Relaxed structures: Fm-3m PbSe(110) on Pnma GdAlO3(100)

3 cells of PbSe(110) on 2 of GdAlO3(100), with [1-1-2] along [010]; the film is strained by −1.6% and −2.0% in the plane and +1.8% along its normal. The learned potential PET-MAD placed the film on the substrate, for up to three pairs of terminations. DFT then relaxed up to 6 Å on each side of the interface, with the rest of the substrate held and the rest of the film rigid, and the same atoms of each slab alone.

The interface (28 Al, 28 Gd, 84 O, 33 Pb and 33 Se atoms), relaxed in r2SCAN+rVV10:
206
Lattice="0 7.4027 0 -10.4287 0 0 0 0 56" pbc="T T F"
O -6.869 0.119 7.076
O -1.654 0.119 7.076
O -6.869 3.584 7.074
O -1.655 3.584 7.074
O -9.993 1.851 7.807
O -4.779 1.851 7.807
Gd -7.657 5.554 7.756
Gd -2.443 5.554 7.756
O -5.447 5.552 8.03
O -0.232 5.552 8.03
Al -5.338 0.094 8.074
Al -0.124 0.094 8.074
Gd -7.784 1.854 8.133
Gd -2.57 1.854 8.133
Al -5.339 3.608 8.073
Al -0.125 3.608 8.073
O -8.92 3.995 9.017
O -3.705 3.995 9.017
O -8.919 7.107 9.018
O -3.705 7.107 9.018
O -6.265 0.312 9.62
O -1.051 0.312 9.62
O -6.267 3.387 9.618
O -1.053 3.387 9.618
Gd -10.316 5.552 10.354
Gd -5.101 5.552 10.354
O -8.257 1.851 10.514
O -3.042 1.851 10.514
Al -7.825 0.015 10.61
Al -2.61 0.015 10.61
Al -7.824 3.687 10.61
Al -2.61 3.687 10.61
O -7.402 5.552 10.691
O -2.187 5.552 10.691
Gd -5.258 1.851 10.915
Gd -0.043 1.851 10.915
O -9.33 4.015 11.728
O -4.116 4.015 11.728
O -9.33 7.088 11.728
O -4.116 7.088 11.728
O -6.751 0.315 12.181
O -1.537 0.315 12.181
O -6.75 3.385 12.179
O -1.536 3.385 12.179
Gd -7.871 5.552 13.046
Gd -2.657 5.552 13.046
O -10.032 1.851 13.179
O -4.817 1.851 13.179
Al -5.214 0 13.261
Al 0 0 13.261
Al -5.214 3.701 13.261
Al 0 3.701 13.261
O -5.611 5.552 13.343
O -0.397 5.552 13.343
Gd -7.772 1.851 13.476
Gd -2.558 1.851 13.476
O -8.94 4.001 14.391
O -3.725 4.001 14.391
O -8.94 7.103 14.391
O -3.725 7.103 14.391
O -6.332 0.3 14.77
O -1.118 0.3 14.77
O -6.332 3.401 14.77
O -1.118 3.401 14.77
Gd -10.379 5.552 15.685
Gd -5.165 5.552 15.685
O -8.218 1.851 15.818
O -3.004 1.851 15.818
Al -7.822 0 15.9
Al -2.607 0 15.9
Al -7.822 3.701 15.9
Al -2.607 3.701 15.9
O -7.425 5.552 15.982
O -2.21 5.552 15.982
Gd -5.264 1.851 16.115
Gd -0.05 1.851 16.115
O -9.311 4.001 17.03
O -4.096 4.001 17.03
O -9.311 7.103 17.03
O -4.096 7.103 17.03
O -6.704 0.3 17.409
O -1.489 0.3 17.409
O -6.704 3.401 17.409
O -1.489 3.401 17.409
Gd -7.871 5.552 18.324
Gd -2.657 5.552 18.324
Al -5.214 0 18.539
Al 0 0 18.539
O -10.032 1.851 18.457
O -4.817 1.851 18.457
Al -5.214 3.701 18.539
Al 0 3.701 18.539
O -5.611 5.552 18.621
O -0.397 5.552 18.621
Gd -7.772 1.851 18.755
Gd -2.558 1.851 18.755
O -8.92 4.004 19.646
O -3.704 7.106 19.637
O -3.719 3.999 19.662
O -8.921 7.102 19.653
O -6.325 0.289 20.083
O -1.11 0.299 20.088
O -6.33 3.418 20.082
O -1.113 3.401 20.086
Gd -5.198 5.539 20.899
Gd -10.368 5.557 20.904
O -8.213 1.854 21.111
O -3.005 1.852 21.102
Al -7.823 0.01 21.221
Al -2.622 0.009 21.184
Al -7.831 3.699 21.208
Al -2.619 3.689 21.209
O -7.447 5.552 21.319
O -2.195 5.553 21.257
Gd -0.093 1.848 21.475
Gd -5.297 1.866 21.456
O -9.379 3.963 22.213
O -9.371 7.137 22.234
O -4.152 7.084 22.194
O -4.141 4.026 22.273
O -6.713 0.314 22.805
O -6.717 3.407 22.818
O -1.542 3.409 22.844
O -1.554 0.297 22.86
Gd -2.593 5.557 23.553
Al -10.344 3.772 23.739
Gd -7.917 5.539 23.704
Al -5.132 7.3 23.689
O -10.205 1.848 23.84
O -4.876 1.845 23.774
Al -5.109 3.763 23.826
Al -10.298 7.36 23.779
O -0.381 5.575 23.937
O -5.692 5.548 24.055
Gd -7.881 1.954 24.251
Gd -2.712 1.78 24.35
O -8.891 3.844 24.778
O -3.717 7.121 24.768
O -8.772 7.325 24.795
O -3.562 3.943 24.873
Se -6.191 3.082 26.61
Pb -4.306 5.479 26.633
Se -2.248 0.773 27.086
Pb -0.687 3.202 27.175
Pb -7.923 0.421 27.301
Se -9.526 5.606 27.391
Pb -4.282 1.899 28.871
Pb -7.618 4.298 29.034
Se -2.558 4.388 28.986
Se -9.512 1.963 29.184
Se -5.967 6.838 29.181
Pb -0.817 6.809 29.306
Pb -7.689 0.655 31.45
Se -2.639 0.757 31.407
Se -5.969 3.134 31.441
Pb -4.296 5.597 31.42
Pb -0.838 3.149 31.461
Se -9.447 5.601 31.451
Se -9.496 1.92 33.578
Pb -4.282 1.92 33.578
Pb -7.758 4.387 33.578
Se -2.544 4.387 33.578
Se -6.02 6.855 33.578
Pb -0.806 6.855 33.578
Pb -7.758 0.686 35.79
Se -2.544 0.686 35.79
Se -6.02 3.154 35.79
Pb -0.806 3.154 35.79
Se -9.496 5.621 35.79
Pb -4.282 5.621 35.79
Se -9.496 1.92 38.002
Pb -4.282 1.92 38.002
Pb -7.758 4.387 38.002
Se -2.544 4.387 38.002
Se -6.02 6.855 38.002
Pb -0.806 6.855 38.002
Pb -7.758 0.686 40.214
Se -2.544 0.686 40.214
Se -6.02 3.154 40.214
Pb -0.806 3.154 40.214
Se -9.496 5.621 40.214
Pb -4.282 5.621 40.214
Se -9.496 1.92 42.426
Pb -4.282 1.92 42.426
Pb -7.758 4.387 42.426
Se -2.544 4.387 42.426
Se -6.02 6.855 42.426
Pb -0.806 6.855 42.426
Pb -7.757 0.692 44.543
Se -2.548 0.677 44.535
Se -6.024 3.144 44.535
Pb -0.805 3.159 44.543
Se -9.501 5.612 44.535
Pb -4.281 5.627 44.543
Se -9.506 1.911 46.962
Pb -4.282 1.926 46.965
Pb -7.758 4.393 46.965
Se -2.554 4.379 46.962
Se -6.03 6.846 46.962
Pb -0.805 6.861 46.965
Se -2.589 0.633 48.939
Pb -7.678 0.813 48.927
Se -6.065 3.1 48.939
Pb -0.726 3.28 48.927
Se -9.541 5.568 48.939
Pb -4.202 5.748 48.927

The strained slab of Fm-3m PbSe(110) alone (33 Pb and 33 Se atoms), relaxed in r2SCAN+rVV10:
66
Lattice="0 7.4027 0 -10.4287 0 0 0 0 35.84" pbc="T T F"
Se -2.597 0.658 6.984
Pb -7.722 0.79 7.046
Se -6.074 3.125 6.983
Pb -0.77 3.258 7.046
Se -9.55 5.593 6.984
Pb -4.246 5.726 7.046
Se -9.535 1.917 8.989
Pb -4.307 1.935 8.954
Pb -7.782 4.402 8.954
Se -2.583 4.385 8.988
Se -6.059 6.853 8.989
Pb -0.83 6.869 8.955
Pb -7.779 0.708 11.408
Se -2.594 0.661 11.393
Se -6.071 3.129 11.393
Pb -0.827 3.176 11.408
Se -9.547 5.596 11.393
Pb -4.303 5.643 11.408
Se -9.534 1.914 13.506
Pb -4.32 1.914 13.506
Pb -7.796 4.382 13.506
Se -2.582 4.382 13.506
Se -6.058 6.849 13.506
Pb -0.844 6.849 13.506
Pb -7.796 0.68 15.718
Se -2.582 0.68 15.718
Se -6.058 3.148 15.718
Pb -0.844 3.148 15.718
Se -9.534 5.616 15.718
Pb -4.32 5.616 15.718
Se -9.534 1.914 17.93
Pb -4.32 1.914 17.93
Pb -7.796 4.382 17.93
Se -2.582 4.382 17.93
Se -6.058 6.849 17.93
Pb -0.844 6.849 17.93
Pb -7.796 0.68 20.142
Se -2.582 0.68 20.142
Se -6.058 3.148 20.142
Pb -0.844 3.148 20.142
Se -9.534 5.616 20.142
Pb -4.32 5.616 20.142
Se -9.534 1.914 22.354
Pb -4.32 1.914 22.354
Pb -7.796 4.382 22.354
Se -2.582 4.382 22.354
Se -6.058 6.849 22.354
Pb -0.844 6.849 22.354
Pb -7.795 0.686 24.472
Se -2.586 0.671 24.464
Se -6.062 3.139 24.464
Pb -0.843 3.154 24.472
Se -9.539 5.607 24.464
Pb -4.319 5.622 24.472
Se -9.544 1.906 26.89
Pb -4.32 1.92 26.893
Pb -7.796 4.388 26.893
Se -2.592 4.373 26.89
Se -6.068 6.841 26.89
Pb -0.843 6.856 26.893
Se -2.627 0.627 28.868
Pb -7.716 0.807 28.855
Se -6.103 3.095 28.868
Pb -0.764 3.275 28.855
Se -9.579 5.562 28.868
Pb -4.24 5.742 28.855
